Relaxed surfaces of OsPt23Co24 (Cmmm)

Miller indices refer to the conventional cell with roughly a = 22.7 Å, b = 7.6 Å, c = 7.5 Å. A slab's termination, or an adsorbate's site, needn't be the most stable one. Unless it was free, the lattice is the bulk crystal's, which may come from another functional.

A (311) slab (48 Co, 2 Os and 46 Pt atoms, net moment 118.9 μB), relaxed in r2SCAN with the first 48 atoms held:
96
Lattice="10.6307 0 0 2.4826 13.8751 0 0 0 20.9833" pbc="T T F"
Pt 2.322 1.419 6
Co 5.022 1.446 6.036
Pt 7.639 1.415 5.995
Co 10.345 1.442 6.046
Pt 0.962 3.732 6.005
Pt 6.267 3.724 5.992
Pt 4.912 6.038 6.024
Pt 10.226 6.041 6.001
Co 2.3 6.092 6.049
Co 7.62 6.087 6.046
Pt 3.593 8.36 5.998
Pt 8.891 8.357 6
Pt 2.22 10.658 6.01
Pt 7.553 10.687 6.002
Pt 6.164 12.986 6.004
Co 8.87 13.026 6.049
Pt 11.487 12.975 6.011
Co 3.661 3.775 6.069
Co 8.979 3.761 6.05
Co 6.269 8.43 6.109
Co 11.597 8.383 6.055
Co 4.954 10.65 6.111
Co 10.244 10.695 6.062
Co 3.562 13.027 6.077
Co 7.589 9.169 8.15
Co 6.253 11.408 8.134
Co 1.069 2.238 8.172
Pt 3.724 2.221 8.164
Co 6.379 2.205 8.156
Pt 9.039 2.221 8.164
Pt 2.366 4.544 8.171
Co 5.027 4.527 8.16
Pt 7.681 4.526 8.159
Co 10.336 4.528 8.159
Pt 6.327 6.845 8.168
Co 8.981 6.847 8.164
Pt 11.635 6.844 8.158
Co 3.677 6.909 8.194
Co 2.341 9.149 8.178
Os 4.965 9.159 8.164
Pt 10.281 9.159 8.164
Pt 3.603 11.472 8.16
Pt 8.926 11.473 8.169
Co 11.58 11.47 8.164
Co 4.904 13.791 8.167
Pt 7.565 13.773 8.157
Co 10.226 13.789 8.169
Pt 12.88 13.791 8.169
Co 3.701 0.625 10.343
Pt 1.053 0.671 10.338
Pt 6.369 0.669 10.328
Pt 4.991 2.976 10.349
Pt 10.319 2.989 10.35
Pt 3.661 5.287 10.338
Co 6.315 5.254 10.346
Pt 8.966 5.299 10.312
Pt 2.289 7.604 10.338
Pt 7.599 7.611 10.35
Co 4.906 7.659 10.317
Co 3.601 9.833 10.306
Pt 6.278 9.926 10.322
Pt 11.559 9.917 10.338
Co 2.212 12.227 10.336
Pt 4.884 12.224 10.332
Pt 10.201 12.234 10.349
Co 9.01 0.664 10.354
Co 2.328 2.984 10.351
Co 7.653 2.979 10.354
Co 0.979 5.306 10.37
Co 10.28 7.571 10.36
Co 8.896 9.909 10.375
Co 7.536 12.226 10.354
Co 5.057 1.423 12.438
Co 10.375 1.446 12.449
Co 7.674 6.036 12.435
Co 2.314 6.055 12.427
Os 10.341 6.081 12.397
Co 4.962 10.668 12.439
Co 10.267 10.659 12.445
Pt 2.445 1.468 12.502
Pt 7.764 1.469 12.506
Co 3.692 3.753 12.459
Pt 6.387 3.77 12.527
Co 9.005 3.78 12.472
Pt 5.058 6.095 12.48
Co 11.617 8.341 12.454
Pt 3.701 8.405 12.535
Co 6.301 8.39 12.485
Pt 9.001 8.376 12.539
Pt 2.35 10.722 12.475
Pt 7.662 10.726 12.536
Co 3.591 13 12.456
Pt 6.289 13.027 12.521
Co 8.907 13.017 12.473
Pt 11.613 13.031 12.516
Pt 1.062 3.79 12.551

A (311) slab (48 Co, 2 Os and 46 Pt atoms, net moment 119 μB), relaxed in r2SCAN with the first 48 atoms held:
96
Lattice="10.6307 0 0 2.4826 13.8751 0 0 0 20.9833" pbc="T T F"
Pt 1.145 3.821 5.948
Pt 2.518 1.495 5.988
Co 5.129 1.463 6.041
Pt 7.837 1.5 5.981
Co 10.448 1.479 6.032
Co 3.774 3.77 6.027
Pt 6.472 3.806 5.974
Co 9.086 3.795 6.003
Pt 5.124 6.119 6
Co 7.737 6.076 6.04
Pt 3.781 8.44 5.966
Co 6.377 8.41 5.996
Pt 9.073 8.41 5.956
Co 11.691 8.373 6.026
Co 5.034 10.703 6.033
Co 10.34 10.689 6.037
Pt 2.42 10.753 6.011
Pt 7.74 10.756 5.968
Co 3.669 13.024 6.026
Co 8.989 13.038 6.007
Pt 6.373 13.062 5.979
Pt 11.689 13.064 5.978
Co 2.384 6.093 6.051
Os 10.41 6.112 6.076
Pt 1.125 0.695 8.145
Pt 6.44 0.695 8.145
Co 9.095 0.707 8.132
Co 2.426 2.999 8.146
Pt 5.082 3.009 8.144
Pt 10.397 3.02 8.136
Pt 3.728 5.314 8.144
Co 6.381 5.32 8.144
Pt 9.035 5.323 8.147
Co 1.055 5.369 8.095
Pt 2.366 7.632 8.145
Pt 7.681 7.632 8.145
Co 10.357 7.613 8.117
Pt 6.327 9.941 8.142
Co 8.981 9.944 8.145
Pt 11.635 9.951 8.145
Co 2.306 12.265 8.143
Co 7.624 12.262 8.137
Pt 10.281 12.256 8.146
Co 3.785 0.682 8.157
Co 7.738 3.003 8.152
Co 5.006 7.651 8.172
Co 3.677 9.895 8.194
Pt 4.965 12.245 8.153
Pt 3.799 2.245 10.316
Pt 9.119 2.25 10.314
Co 1.159 2.286 10.315
Co 6.468 2.255 10.325
Pt 7.745 4.548 10.33
Pt 2.446 4.565 10.316
Co 5.123 4.563 10.318
Co 10.423 4.565 10.328
Co 3.761 6.948 10.299
Pt 6.407 6.876 10.327
Co 9.064 6.876 10.331
Pt 11.704 6.869 10.321
Co 2.428 9.182 10.311
Os 5.033 9.185 10.308
Pt 10.351 9.181 10.315
Pt 3.672 11.502 10.318
Co 6.342 11.468 10.345
Pt 9.01 11.503 10.312
Co 11.674 11.519 10.321
Co 4.99 13.815 10.331
Pt 7.636 13.804 10.316
Co 10.304 13.83 10.327
Pt 12.953 13.819 10.314
Co 7.665 9.212 10.354
Co 5.097 1.477 12.435
Co 10.42 1.474 12.426
Co 3.734 3.8 12.417
Co 9.051 3.788 12.434
Co 2.377 6.119 12.427
Co 7.697 6.109 12.437
Co 11.667 8.41 12.431
Co 6.338 8.472 12.37
Co 5.025 10.688 12.36
Co 10.321 10.724 12.411
Co 3.633 13.053 12.412
Co 8.942 13.06 12.429
Pt 2.397 1.449 12.489
Pt 7.715 1.45 12.493
Pt 1.037 3.761 12.487
Pt 6.337 3.756 12.504
Pt 4.983 6.07 12.468
Pt 10.304 6.071 12.492
Pt 3.665 8.393 12.493
Pt 8.967 8.387 12.493
Pt 2.293 10.691 12.478
Pt 7.634 10.722 12.486
Pt 6.243 13.018 12.492
Pt 11.562 13.009 12.483

A (311) slab with H2O added as an adsorbate (48 Co, 2 H, 1 O, 2 Os and 46 Pt atoms, net moment 119.8 μB), relaxed in r2SCAN with the first 48 atoms held:
99
Lattice="10.6307 0 0 2.4826 13.8751 0 0 0 20.9833" pbc="T T F"
Pt 1.145 3.821 5.948
Pt 2.518 1.495 5.988
Co 5.129 1.463 6.041
Pt 7.837 1.5 5.981
Co 10.448 1.479 6.032
Co 3.774 3.77 6.027
Pt 6.472 3.806 5.974
Co 9.086 3.795 6.003
Pt 5.124 6.119 6
Co 7.737 6.076 6.04
Pt 3.781 8.44 5.966
Co 6.377 8.41 5.996
Pt 9.073 8.41 5.956
Co 11.691 8.373 6.026
Co 5.034 10.703 6.033
Co 10.34 10.689 6.037
Pt 2.42 10.753 6.011
Pt 7.74 10.756 5.968
Co 3.669 13.024 6.026
Co 8.989 13.038 6.007
Pt 6.373 13.062 5.979
Pt 11.689 13.064 5.978
Co 2.384 6.093 6.051
Os 10.41 6.112 6.076
Pt 1.125 0.695 8.145
Pt 6.44 0.695 8.145
Co 9.095 0.707 8.132
Co 2.426 2.999 8.146
Pt 5.082 3.009 8.144
Pt 10.397 3.02 8.136
Pt 3.728 5.314 8.144
Co 6.381 5.32 8.144
Pt 9.035 5.323 8.147
Co 1.055 5.369 8.095
Pt 2.366 7.632 8.145
Pt 7.681 7.632 8.145
Co 10.357 7.613 8.117
Pt 6.327 9.941 8.142
Co 8.981 9.944 8.145
Pt 11.635 9.951 8.145
Co 2.306 12.265 8.143
Co 7.624 12.262 8.137
Pt 10.281 12.256 8.146
Co 3.785 0.682 8.157
Co 7.738 3.003 8.152
Co 5.006 7.651 8.172
Co 3.677 9.895 8.194
Pt 4.965 12.245 8.153
Co 1.152 2.282 10.323
Pt 3.794 2.252 10.316
Co 6.466 2.261 10.318
Pt 9.108 2.258 10.307
Pt 2.433 4.574 10.31
Co 5.116 4.57 10.317
Co 10.415 4.571 10.328
Pt 6.399 6.867 10.328
Co 9.042 6.89 10.342
Pt 11.693 6.878 10.312
Co 3.747 6.955 10.297
Co 2.428 9.192 10.309
Os 5.029 9.187 10.303
Co 7.682 9.206 10.337
Pt 10.348 9.199 10.314
Pt 3.684 11.513 10.333
Co 6.34 11.461 10.345
Pt 9.002 11.514 10.31
Co 11.671 11.529 10.312
Co 4.984 13.836 10.321
Pt 7.635 13.819 10.32
Co 10.302 13.844 10.32
Pt 12.949 13.829 10.321
Pt 7.748 4.571 10.355
Co 10.423 1.46 12.434
Co 3.736 3.764 12.416
Co 9.094 3.755 12.406
Co 2.37 6.101 12.432
Co 6.336 8.442 12.357
Co 11.679 8.386 12.418
Co 5.042 10.669 12.368
Co 10.32 10.705 12.422
Co 3.64 13.024 12.426
Co 8.961 13.027 12.421
Pt 2.398 1.43 12.492
Co 5.11 1.433 12.455
Pt 7.716 1.44 12.492
Pt 6.311 3.725 12.487
Pt 1.05 3.751 12.496
Pt 4.953 6.053 12.455
Pt 10.322 6.059 12.483
Pt 3.662 8.392 12.492
Pt 8.979 8.38 12.485
Pt 2.279 10.68 12.473
Pt 7.631 10.705 12.48
Pt 6.242 13.001 12.482
Pt 11.56 13 12.483
Co 7.665 6.097 12.561
O 7.65 5.968 14.691
H 7.192 5.146 14.916
H 8.567 5.86 14.977

A (311) slab with H2O added as an adsorbate (48 Co, 2 H, 1 O, 2 Os and 46 Pt atoms, net moment 119.7 μB), relaxed in r2SCAN with the first 48 atoms held:
99
Lattice="10.6307 0 0 2.4826 13.8751 0 0 0 20.9833" pbc="T T F"
Pt 2.322 1.419 6
Co 5.022 1.446 6.036
Pt 7.639 1.415 5.995
Co 10.345 1.442 6.046
Pt 0.962 3.732 6.005
Pt 6.267 3.724 5.992
Pt 4.912 6.038 6.024
Pt 10.226 6.041 6.001
Co 2.3 6.092 6.049
Co 7.62 6.087 6.046
Pt 3.593 8.36 5.998
Pt 8.891 8.357 6
Pt 2.22 10.658 6.01
Pt 7.553 10.687 6.002
Pt 6.164 12.986 6.004
Co 8.87 13.026 6.049
Pt 11.487 12.975 6.011
Co 3.661 3.775 6.069
Co 8.979 3.761 6.05
Co 6.269 8.43 6.109
Co 11.597 8.383 6.055
Co 4.954 10.65 6.111
Co 10.244 10.695 6.062
Co 3.562 13.027 6.077
Co 7.589 9.169 8.15
Co 6.253 11.408 8.134
Co 1.069 2.238 8.172
Pt 3.724 2.221 8.164
Co 6.379 2.205 8.156
Pt 9.039 2.221 8.164
Pt 2.366 4.544 8.171
Co 5.027 4.527 8.16
Pt 7.681 4.526 8.159
Co 10.336 4.528 8.159
Pt 6.327 6.845 8.168
Co 8.981 6.847 8.164
Pt 11.635 6.844 8.158
Co 3.677 6.909 8.194
Co 2.341 9.149 8.178
Os 4.965 9.159 8.164
Pt 10.281 9.159 8.164
Pt 3.603 11.472 8.16
Pt 8.926 11.473 8.169
Co 11.58 11.47 8.164
Co 4.904 13.791 8.167
Pt 7.565 13.773 8.157
Co 10.226 13.789 8.169
Pt 12.88 13.791 8.169
Co 3.701 0.622 10.337
Pt 1.056 0.67 10.338
Pt 6.365 0.656 10.349
Co 9.005 0.661 10.337
Pt 4.995 2.978 10.345
Co 7.649 2.977 10.342
Pt 3.665 5.29 10.336
Co 6.319 5.256 10.346
Pt 8.973 5.302 10.307
Pt 2.289 7.606 10.337
Pt 7.601 7.611 10.347
Co 4.908 7.657 10.318
Co 3.605 9.832 10.307
Pt 6.277 9.924 10.314
Pt 11.565 9.923 10.33
Co 2.214 12.223 10.326
Pt 4.884 12.224 10.326
Co 2.33 2.985 10.351
Pt 10.316 2.99 10.353
Co 0.984 5.301 10.362
Co 10.28 7.578 10.354
Co 8.9 9.904 10.373
Co 7.542 12.226 10.358
Pt 10.183 12.231 10.376
Co 5.058 1.439 12.437
Co 7.682 6.034 12.432
Co 2.319 6.064 12.427
Os 10.358 6.091 12.391
Co 10.265 10.637 12.427
Co 4.959 10.671 12.431
Pt 2.457 1.475 12.5
Pt 7.808 1.501 12.49
Co 10.396 1.461 12.455
Pt 1.075 3.801 12.55
Co 3.699 3.759 12.462
Pt 6.396 3.772 12.525
Co 9.014 3.821 12.486
Pt 5.065 6.096 12.479
Pt 3.705 8.405 12.536
Co 6.306 8.389 12.492
Pt 9.003 8.365 12.545
Co 11.619 8.358 12.458
Pt 2.353 10.725 12.473
Pt 7.653 10.707 12.522
Co 3.609 12.999 12.476
Pt 6.29 13.026 12.508
Pt 11.655 13.051 12.496
Co 8.922 13.064 12.611
O 9.077 12.928 14.73
H 10.02 12.892 14.947
H 8.703 12.074 14.988

A (311) slab with NH3 added as an adsorbate (48 Co, 3 H, 1 N, 2 Os and 46 Pt atoms, net moment 119.3 μB), relaxed in r2SCAN with the first 48 atoms held:
100
Lattice="10.6307 0 0 2.4826 13.8751 0 0 0 20.9833" pbc="T T F"
Pt 2.322 1.419 6
Co 5.022 1.446 6.036
Pt 7.639 1.415 5.995
Co 10.345 1.442 6.046
Pt 0.962 3.732 6.005
Pt 6.267 3.724 5.992
Pt 4.912 6.038 6.024
Pt 10.226 6.041 6.001
Co 2.3 6.092 6.049
Co 7.62 6.087 6.046
Pt 3.593 8.36 5.998
Pt 8.891 8.357 6
Pt 2.22 10.658 6.01
Pt 7.553 10.687 6.002
Pt 6.164 12.986 6.004
Co 8.87 13.026 6.049
Pt 11.487 12.975 6.011
Co 3.661 3.775 6.069
Co 8.979 3.761 6.05
Co 6.269 8.43 6.109
Co 11.597 8.383 6.055
Co 4.954 10.65 6.111
Co 10.244 10.695 6.062
Co 3.562 13.027 6.077
Co 7.589 9.169 8.15
Co 6.253 11.408 8.134
Co 1.069 2.238 8.172
Pt 3.724 2.221 8.164
Co 6.379 2.205 8.156
Pt 9.039 2.221 8.164
Pt 2.366 4.544 8.171
Co 5.027 4.527 8.16
Pt 7.681 4.526 8.159
Co 10.336 4.528 8.159
Pt 6.327 6.845 8.168
Co 8.981 6.847 8.164
Pt 11.635 6.844 8.158
Co 3.677 6.909 8.194
Co 2.341 9.149 8.178
Os 4.965 9.159 8.164
Pt 10.281 9.159 8.164
Pt 3.603 11.472 8.16
Pt 8.926 11.473 8.169
Co 11.58 11.47 8.164
Co 4.904 13.791 8.167
Pt 7.565 13.773 8.157
Co 10.226 13.789 8.169
Pt 12.88 13.791 8.169
Co 3.704 0.622 10.34
Pt 1.055 0.668 10.34
Pt 6.373 0.674 10.326
Co 2.338 2.977 10.341
Pt 4.997 2.98 10.347
Pt 10.334 2.998 10.337
Pt 3.665 5.288 10.33
Pt 8.993 5.31 10.319
Pt 2.296 7.609 10.331
Pt 7.615 7.615 10.335
Co 4.913 7.659 10.315
Co 3.604 9.839 10.312
Pt 6.279 9.925 10.322
Pt 11.553 9.918 10.336
Co 2.217 12.223 10.337
Pt 4.886 12.225 10.331
Pt 10.205 12.241 10.346
Co 9.015 0.669 10.356
Co 7.661 2.988 10.358
Co 0.971 5.341 10.41
Co 6.328 5.254 10.354
Co 10.305 7.545 10.398
Co 8.892 9.926 10.371
Co 7.539 12.231 10.355
Co 5.06 1.426 12.437
Co 10.375 1.451 12.445
Co 9.006 3.742 12.446
Co 2.324 6.045 12.402
Co 7.65 6.048 12.405
Co 11.607 8.338 12.429
Co 4.956 10.672 12.436
Co 10.261 10.669 12.44
Pt 2.451 1.463 12.502
Pt 7.764 1.459 12.51
Pt 1.079 3.771 12.535
Co 3.695 3.753 12.456
Pt 6.397 3.766 12.535
Pt 5.055 6.085 12.481
Os 10.305 6.064 12.51
Pt 3.705 8.395 12.539
Co 6.297 8.384 12.476
Pt 8.978 8.402 12.524
Pt 2.348 10.712 12.476
Pt 7.654 10.736 12.541
Co 3.588 12.997 12.459
Pt 6.292 13.032 12.52
Co 8.907 13.019 12.472
Pt 11.62 13.027 12.515
N 10.377 6.116 14.702
H 10.332 5.169 15.064
H 11.226 6.547 15.051
H 9.585 6.642 15.057
